Relaxed structures: F-43m GaAs(110) on I-42d CdSiAs2(110)

2 cells of GaAs(110) on 1 of CdSiAs2(110), with [1-12] along [1-11]; the film is strained by +4.4% and −3.4% in the plane and +0.6% along its normal. The learned potential PET-MAD placed the film on the substrate, for up to three pairs of terminations. DFT then relaxed up to 6 Å on each side of the interface, with the rest of the substrate held and the rest of the film rigid, and the same atoms of each slab alone.

The interface (46 As, 11 Cd, 24 Ga and 11 Si atoms), relaxed in r2SCAN+rVV10:
92
Lattice="6.8707 0 0 -1.8043 6.6295 0 0 0 60.48" pbc="T T F"
As 2.677 6.015 7.393
As -0.189 2.437 7.888
Si 6.366 0.138 8.344
Cd 2.218 3.59 8.288
As -0.794 5.722 9.775
Si 5.933 3.349 9.932
Cd 1.731 6.607 9.863
As 3.702 2.596 10.192
As 0.249 2.643 11.881
Cd 0.019 0.017 12.068
Si 2.505 3.314 12.078
As 2.62 5.673 12.209
As 3.515 2.352 13.974
Si 3.435 0 14.142
Cd -0.902 3.315 14.142
As -0.618 5.935 14.311
As 2.818 5.935 16.06
Si 0 0 16.228
Cd 2.533 3.315 16.228
As 0.08 2.352 16.397
As -0.822 5.667 18.145
Cd 3.435 0 18.314
Si -0.902 3.315 18.314
As 3.72 2.62 18.483
As 0.285 2.62 20.231
Cd 0 0 20.4
Si 2.533 3.315 20.4
As 2.613 5.667 20.569
As 3.515 2.352 22.317
Si 3.435 0 22.486
Cd -0.902 3.315 22.486
As -0.618 5.935 22.655
As 2.824 5.916 24.376
Si 6.862 -0.001 24.557
Cd 2.531 3.299 24.583
As 0.068 2.352 24.775
As -0.81 5.662 26.442
Cd 1.631 6.612 26.597
Si 5.937 3.321 26.69
As 3.695 2.596 26.856
As 0.267 2.618 28.646
Cd 5.044 6.614 28.647
Si 2.556 3.405 28.768
As 2.615 5.71 28.812
As 3.615 2.451 30.695
Ga -0.893 3.388 30.725
As -0.721 5.81 30.835
Ga 1.578 6.563 30.81
As 0.178 2.457 32.733
Ga 2.508 3.329 32.74
As 2.737 5.796 32.803
Ga 5.058 6.62 32.811
Ga 3.414 0.002 34.788
As 3.62 2.472 34.753
Ga 5.957 3.315 34.759
As -0.706 5.78 34.802
Ga 6.856 0.001 36.782
As 0.189 2.472 36.782
Ga 2.519 3.316 36.782
As 2.723 5.787 36.782
Ga 3.421 0.001 38.791
As 3.625 2.472 38.791
Ga 5.954 3.316 38.791
As -0.713 5.787 38.791
Ga 6.856 0.001 40.8
As 0.189 2.472 40.8
Ga 2.519 3.316 40.8
As 2.723 5.787 40.8
Ga 3.421 0.001 42.81
As 3.625 2.472 42.81
Ga 5.954 3.316 42.81
As -0.713 5.787 42.81
Ga 6.856 0.001 44.819
As 0.189 2.472 44.819
Ga 2.519 3.316 44.819
As 2.723 5.787 44.819
Ga 3.421 0.001 46.828
As 3.625 2.472 46.828
Ga 5.954 3.316 46.828
As -0.713 5.787 46.828
Ga 6.845 0.01 48.821
Ga 2.508 3.325 48.821
As 0.169 2.487 48.852
As 2.703 5.802 48.852
As 3.628 2.47 50.832
As -0.709 5.785 50.832
Ga 5.964 3.311 50.926
Ga 1.626 6.625 50.926
Ga 6.528 0.244 52.447
Ga 2.19 3.559 52.447
As 0.017 2.597 53.097
As 2.55 5.912 53.097

The strained slab of F-43m GaAs(110) alone (24 As and 24 Ga atoms), relaxed in r2SCAN+rVV10:
48
Lattice="6.8707 0 0 -1.8043 6.6295 0 0 0 35.84" pbc="T T F"
As 3.459 2.593 6.635
As -0.879 5.908 6.635
Ga 3.095 0.246 7.289
Ga 5.628 3.561 7.289
Ga 2.531 3.305 8.803
Ga 5.064 6.62 8.803
As 0.193 2.466 8.897
As 2.726 5.781 8.897
Ga 3.408 0.009 10.908
As 3.606 2.483 10.87
Ga 5.941 3.324 10.909
As -0.731 5.798 10.87
Ga 6.854 -0.001 12.897
As 0.187 2.471 12.897
Ga 2.517 3.314 12.897
As 2.72 5.786 12.897
Ga 3.419 -0.001 14.906
As 3.623 2.471 14.906
Ga 5.952 3.314 14.906
As -0.715 5.786 14.906
Ga 6.854 -0.001 16.916
As 0.187 2.471 16.916
Ga 2.517 3.314 16.916
As 2.72 5.786 16.916
Ga 3.419 -0.001 18.925
As 3.623 2.471 18.925
Ga 5.952 3.314 18.925
As -0.715 5.786 18.925
Ga 6.854 -0.001 20.934
As 0.187 2.471 20.934
Ga 2.517 3.314 20.934
As 2.72 5.786 20.934
Ga 3.419 -0.001 22.943
As 3.623 2.471 22.943
Ga 5.952 3.314 22.943
As -0.715 5.786 22.943
Ga 6.843 0.009 24.936
Ga 2.506 3.324 24.936
As 0.167 2.486 24.967
As 2.7 5.8 24.967
As 3.626 2.468 26.947
As -0.712 5.783 26.947
Ga 5.962 3.309 27.041
Ga 1.624 6.624 27.041
Ga 6.526 0.243 28.562
Ga 2.188 3.558 28.562
As 0.015 2.595 29.212
As 2.548 5.91 29.212
